Relaxed structures from a DFT study of XeF2 adsorbed on bare NiSi(010), in the setting Pnma, whose b is the shortest axis

They can include metastable forms and reference structures, such as a clean host or a free molecule. Learned potentials proposed many of the starting structures, and made any amorphous part.

A slab (F2Ni40Si40Xe), relaxed in r2SCAN+rVV10 with the first 32 atoms held:
83
Lattice="10.1792 0 0 0 11.0949 0 0 0 28" pbc="T T F"
Si 4.181 0.468 5
Si 9.271 0.468 5
Si 1.636 2.305 5
Si 6.726 2.305 5
Ni 5.048 3.819 5
Ni 10.138 3.819 5
Ni 2.503 4.502 5
Ni 7.593 4.502 5
Si 4.181 6.016 5
Si 9.271 6.016 5
Si 1.636 7.853 5
Si 6.726 7.853 5
Ni 5.048 9.367 5
Ni 10.138 9.367 5
Ni 2.503 10.049 5
Ni 7.593 10.049 5
Ni 2.586 1.046 6.674
Ni 7.676 1.046 6.674
Ni 0.041 1.728 6.674
Ni 5.131 1.728 6.674
Si 3.453 3.242 6.674
Si 8.543 3.242 6.674
Si 0.908 5.079 6.674
Si 5.998 5.079 6.674
Ni 2.586 6.593 6.674
Ni 7.676 6.593 6.674
Ni 0.041 7.276 6.674
Ni 5.131 7.276 6.674
Si 3.453 8.79 6.674
Si 8.543 8.79 6.674
Si 0.908 10.627 6.674
Si 5.998 10.627 6.674
Si 4.179 5.822 8.174
Si 9.265 5.835 8.179
Si 1.629 8.046 8.173
Si 6.718 8.041 8.185
Si 4.163 0.565 8.402
Si 9.267 0.583 8.441
Si 1.624 2.189 8.429
Si 6.717 2.202 8.414
Ni 5.027 3.712 8.378
Ni 10.122 3.712 8.375
Ni 2.468 4.377 8.38
Ni 7.557 4.393 8.362
Ni 5.004 9.485 8.388
Ni 10.104 9.484 8.37
Ni 2.482 10.155 8.367
Ni 7.573 10.16 8.379
Ni 2.579 6.616 9.559
Ni 7.667 6.613 9.594
Ni 0.033 7.26 9.587
Ni 5.111 7.256 9.578
Si 0.877 5.17 9.89
Si 5.96 5.176 9.901
Si 3.394 8.711 9.93
Si 8.506 8.706 9.898
Ni 2.576 1.093 10.235
Ni 7.633 1.094 10.24
Ni 5.089 1.685 10.176
Si 3.456 3.29 10.208
Si 8.611 3.302 10.174
Si 1.012 10.536 10.206
Si 6.003 10.572 10.202
Ni 0.033 1.668 10.289
Ni 7.575 4.949 11.472
Ni 2.454 4.965 11.475
Si 1.707 7.388 11.536
Ni 5.007 8.905 11.476
Ni 10.107 8.91 11.479
Si 6.66 2.792 11.551
Ni 4.963 4.215 11.593
Ni 10.082 4.209 11.591
Si 4.255 6.447 11.56
Si 9.362 6.435 11.57
Si 6.809 7.446 11.562
Ni 7.519 9.676 11.593
Si 9.225 11.093 11.579
Si 4.138 0.05 11.716
Si 1.591 2.71 11.747
Ni 2.449 9.616 11.709
F 4.526 0.665 13.153
F 1.901 2.145 13.223
Xe 1.966 10.008 14.554

A slab (F2Ni40Si40Xe), relaxed in r2SCAN+rVV10 with the first 32 atoms held:
83
Lattice="10.1792 0 0 0 11.0949 0 0 0 28" pbc="T T F"
Si 4.181 0.468 5
Si 9.271 0.468 5
Si 1.636 2.305 5
Si 6.726 2.305 5
Ni 5.048 3.819 5
Ni 10.138 3.819 5
Ni 2.503 4.502 5
Ni 7.593 4.502 5
Si 4.181 6.016 5
Si 9.271 6.016 5
Si 1.636 7.853 5
Si 6.726 7.853 5
Ni 5.048 9.367 5
Ni 10.138 9.367 5
Ni 2.503 10.049 5
Ni 7.593 10.049 5
Ni 2.586 1.046 6.674
Ni 7.676 1.046 6.674
Ni 0.041 1.728 6.674
Ni 5.131 1.728 6.674
Si 3.453 3.242 6.674
Si 8.543 3.242 6.674
Si 0.908 5.079 6.674
Si 5.998 5.079 6.674
Ni 2.586 6.593 6.674
Ni 7.676 6.593 6.674
Ni 0.041 7.276 6.674
Ni 5.131 7.276 6.674
Si 3.453 8.79 6.674
Si 8.543 8.79 6.674
Si 0.908 10.627 6.674
Si 5.998 10.627 6.674
Si 4.167 0.301 8.188
Si 9.273 0.306 8.21
Si 1.637 2.441 8.214
Si 6.737 2.481 8.186
Ni 2.463 9.961 8.34
Ni 5.016 3.93 8.362
Ni 10.112 3.911 8.366
Ni 2.481 4.579 8.363
Ni 7.573 4.6 8.388
Si 4.151 6.107 8.401
Si 9.252 6.11 8.411
Si 1.639 7.758 8.435
Si 6.712 7.765 8.408
Ni 5.028 9.281 8.36
Ni 10.125 9.276 8.389
Ni 7.552 9.952 8.377
Ni 7.656 1.058 9.631
Ni 5.132 1.723 9.563
Ni 2.592 1.049 9.687
Ni 0.046 1.697 9.663
Si 8.521 3.148 9.917
Si 3.432 3.173 9.916
Si 0.909 10.693 9.96
Si 5.921 10.707 9.97
Si 0.977 5.025 10.17
Si 5.982 5.038 10.183
Ni 7.614 6.668 10.238
Ni 5.091 7.236 10.171
Ni 10.169 7.23 10.213
Si 3.51 8.907 10.156
Si 8.588 8.882 10.177
Ni 2.572 6.666 10.274
Si 4.257 1.024 11.538
Ni 5.014 3.373 11.504
Ni 10.119 3.423 11.495
Si 6.609 8.402 11.546
Ni 7.574 10.511 11.52
Si 9.389 0.856 11.631
Si 1.712 1.925 11.634
Si 6.845 1.935 11.585
Ni 2.45 4.144 11.617
Ni 7.513 4.167 11.571
Si 9.217 5.579 11.577
Si 1.578 8.276 11.597
Ni 10.077 9.715 11.634
Ni 2.474 10.536 11.63
Si 4.147 5.623 11.721
Ni 4.907 9.84 11.756
F 3.605 9.576 13.142
Xe 4.94 6.472 14.125
F 5.819 7.199 15.986

A slab (F2Ni40Si40Xe), relaxed in r2SCAN+rVV10 with the first 32 atoms held:
83
Lattice="10.1792 0 0 0 11.0949 0 0 0 28" pbc="T T F"
Si 4.181 0.468 5
Si 9.271 0.468 5
Si 1.636 2.305 5
Si 6.726 2.305 5
Ni 5.048 3.819 5
Ni 10.138 3.819 5
Ni 2.503 4.502 5
Ni 7.593 4.502 5
Si 4.181 6.016 5
Si 9.271 6.016 5
Si 1.636 7.853 5
Si 6.726 7.853 5
Ni 5.048 9.367 5
Ni 10.138 9.367 5
Ni 2.503 10.049 5
Ni 7.593 10.049 5
Ni 2.586 1.046 6.674
Ni 7.676 1.046 6.674
Ni 0.041 1.728 6.674
Ni 5.131 1.728 6.674
Si 3.453 3.242 6.674
Si 8.543 3.242 6.674
Si 0.908 5.079 6.674
Si 5.998 5.079 6.674
Ni 2.586 6.593 6.674
Ni 7.676 6.593 6.674
Ni 0.041 7.276 6.674
Ni 5.131 7.276 6.674
Si 3.453 8.79 6.674
Si 8.543 8.79 6.674
Si 0.908 10.627 6.674
Si 5.998 10.627 6.674
Si 4.179 5.829 8.175
Si 9.267 5.828 8.177
Si 1.633 8.041 8.185
Si 6.715 8.037 8.187
Ni 2.469 4.393 8.35
Si 4.155 0.57 8.41
Si 9.255 0.569 8.415
Si 1.637 2.193 8.434
Si 6.727 2.196 8.43
Ni 5.033 3.715 8.367
Ni 10.123 3.712 8.364
Ni 7.559 4.391 8.36
Ni 5.002 9.487 8.392
Ni 10.107 9.487 8.393
Ni 2.478 10.156 8.377
Ni 7.571 10.156 8.384
Ni 2.578 6.604 9.583
Ni 7.667 6.603 9.596
Ni 0.039 7.242 9.582
Ni 5.111 7.254 9.583
Si 0.877 5.151 9.904
Si 5.957 5.168 9.904
Si 3.394 8.713 9.934
Si 8.515 8.69 9.89
Ni 0.019 1.681 10.189
Ni 5.096 1.694 10.176
Si 3.5 3.328 10.173
Si 8.609 3.318 10.175
Si 0.96 10.567 10.234
Si 6.008 10.598 10.197
Ni 2.564 1.109 10.291
Ni 7.655 1.101 10.281
Ni 2.471 4.968 11.508
Ni 7.56 4.951 11.492
Si 1.697 7.414 11.532
Ni 5.021 8.927 11.458
Ni 10.091 8.912 11.463
Si 1.591 2.781 11.615
Si 6.675 2.779 11.584
Ni 4.978 4.213 11.612
Ni 10.073 4.218 11.623
Si 4.276 6.445 11.57
Si 9.351 6.443 11.57
Si 6.811 7.45 11.561
Ni 7.525 9.679 11.563
Si 4.143 0.068 11.721
Si 9.223 0.065 11.716
Ni 2.442 9.644 11.694
F 9.536 0.646 13.187
F 4.515 0.678 13.166
Xe 1.998 9.977 14.574

A slab (F2Ni40Si40Xe), relaxed in rev-vdW-DF2 with the first 32 atoms held:
83
Lattice="10.2708 0 0 0 11.1947 0 0 0 28.252" pbc="T T F"
Si 4.219 0.472 5.045
Si 9.354 0.472 5.045
Si 1.651 2.326 5.045
Si 6.787 2.326 5.045
Ni 5.093 3.853 5.045
Ni 10.229 3.853 5.045
Ni 2.526 4.543 5.045
Ni 7.661 4.543 5.045
Si 4.219 6.07 5.045
Si 9.354 6.07 5.045
Si 1.651 7.924 5.045
Si 6.787 7.924 5.045
Ni 5.093 9.451 5.045
Ni 10.229 9.451 5.045
Ni 2.526 10.139 5.045
Ni 7.661 10.139 5.045
Ni 2.609 1.055 6.734
Ni 7.745 1.055 6.734
Ni 0.041 1.744 6.734
Ni 5.177 1.744 6.734
Si 3.484 3.271 6.734
Si 8.62 3.271 6.734
Si 0.916 5.125 6.734
Si 6.052 5.125 6.734
Ni 2.609 6.652 6.734
Ni 7.745 6.652 6.734
Ni 0.041 7.341 6.734
Ni 5.177 7.341 6.734
Si 3.484 8.869 6.734
Si 8.62 8.869 6.734
Si 0.916 10.723 6.734
Si 6.052 10.723 6.734
Si 4.207 5.886 8.255
Si 9.338 5.901 8.26
Si 1.633 8.104 8.253
Si 6.77 8.101 8.265
Ni 5.069 3.752 8.446
Ni 10.209 3.751 8.446
Ni 7.625 4.434 8.43
Ni 10.194 9.569 8.438
Ni 2.501 10.239 8.44
Ni 7.639 10.245 8.447
Si 4.184 0.57 8.473
Si 9.335 0.588 8.513
Si 1.622 2.208 8.503
Si 6.763 2.222 8.485
Ni 2.49 4.415 8.451
Ni 5.051 9.57 8.457
Ni 2.601 6.679 9.665
Ni 7.734 6.68 9.702
Ni 0.031 7.32 9.694
Ni 5.158 7.314 9.684
Si 0.896 5.21 9.969
Si 6.028 5.212 9.982
Si 3.442 8.794 10.005
Si 8.595 8.795 9.979
Ni 2.594 1.103 10.321
Ni 7.7 1.103 10.32
Ni 5.133 1.702 10.255
Si 3.493 3.324 10.291
Si 8.681 3.332 10.254
Si 1.01 10.634 10.284
Si 6.063 10.664 10.284
Ni 0.027 1.685 10.37
Ni 2.477 5 11.584
Ni 7.643 4.974 11.581
Ni 5.054 8.995 11.586
Ni 10.199 9.01 11.586
Si 9.305 0.024 11.704
Si 6.718 2.788 11.672
Ni 5.017 4.238 11.685
Ni 10.175 4.232 11.678
Si 4.307 6.475 11.684
Si 9.455 6.463 11.693
Si 1.733 7.489 11.659
Si 6.886 7.544 11.687
Ni 7.594 9.78 11.687
Si 4.173 0.064 11.808
Si 1.597 2.726 11.841
Ni 2.475 9.724 11.781
F 4.577 0.674 13.261
F 1.902 2.161 13.336
Xe 1.964 10.098 14.738

A slab (F2Ni40Si40Xe), relaxed in vdW-DF2 with the first 32 atoms held:
83
Lattice="10.5823 0 0 0 11.5342 0 0 0 29.1088" pbc="T T F"
Si 4.347 0.486 5.198
Si 9.638 0.486 5.198
Si 1.701 2.396 5.198
Si 6.992 2.396 5.198
Ni 5.248 3.97 5.198
Ni 10.54 3.97 5.198
Ni 2.602 4.68 5.198
Ni 7.894 4.68 5.198
Si 4.347 6.254 5.198
Si 9.638 6.254 5.198
Si 1.701 8.164 5.198
Si 6.992 8.164 5.198
Ni 5.248 9.738 5.198
Ni 10.54 9.738 5.198
Ni 2.602 10.447 5.198
Ni 7.894 10.447 5.198
Ni 2.688 1.087 6.938
Ni 7.98 1.087 6.938
Ni 0.043 1.796 6.938
Ni 5.334 1.796 6.938
Si 3.59 3.37 6.938
Si 8.881 3.37 6.938
Si 0.944 5.28 6.938
Si 6.236 5.28 6.938
Ni 2.688 6.854 6.938
Ni 7.98 6.854 6.938
Ni 0.043 7.564 6.938
Ni 5.334 7.564 6.938
Si 3.59 9.138 6.938
Si 8.881 9.138 6.938
Si 0.944 11.048 6.938
Si 6.236 11.048 6.938
Si 4.304 0.482 8.65
Si 6.963 2.405 8.645
Si 4.316 6.197 8.619
Si 9.598 6.213 8.614
Si 1.665 8.212 8.612
Si 6.959 8.217 8.625
Ni 7.901 10.447 8.648
Si 9.623 0.497 8.68
Si 1.67 2.38 8.684
Ni 5.254 3.979 8.653
Ni 10.547 3.973 8.665
Ni 2.605 4.615 8.702
Ni 7.894 4.639 8.652
Ni 5.25 9.793 8.704
Ni 10.539 9.789 8.658
Ni 2.605 10.438 8.666
Si 0.918 5.366 10.333
Ni 2.649 6.884 10.287
Ni 7.949 6.915 10.318
Ni 5.303 7.505 10.312
Ni 10.58 7.538 10.286
Si 3.573 9.043 10.343
Ni 7.962 1.141 10.396
Ni 5.315 1.742 10.381
Si 3.628 3.303 10.438
Si 8.917 3.326 10.398
Si 6.257 5.34 10.355
Si 8.883 9.1 10.351
Si 0.975 11.091 10.418
Si 6.275 11.111 10.435
Ni 2.672 1.145 10.492
Ni 0.031 1.735 10.511
Ni 2.546 4.711 11.824
Ni 5.211 9.685 11.814
Ni 5.235 4.054 11.904
Ni 10.492 4.09 11.891
Ni 7.903 4.725 11.874
Ni 10.513 9.708 11.885
Ni 2.558 10.318 11.901
Ni 7.867 10.371 11.932
Si 6.99 2.601 12.012
Si 4.309 6.178 12.025
Si 1.66 8.179 12.047
Si 6.974 8.229 12.044
Si 4.301 0.283 12.075
Si 9.593 0.312 12.094
Si 1.628 2.58 12.138
Si 9.64 6.241 12.075
F 4.604 0.97 13.536
F 1.796 1.926 13.635
Xe 2.188 10.54 15.712
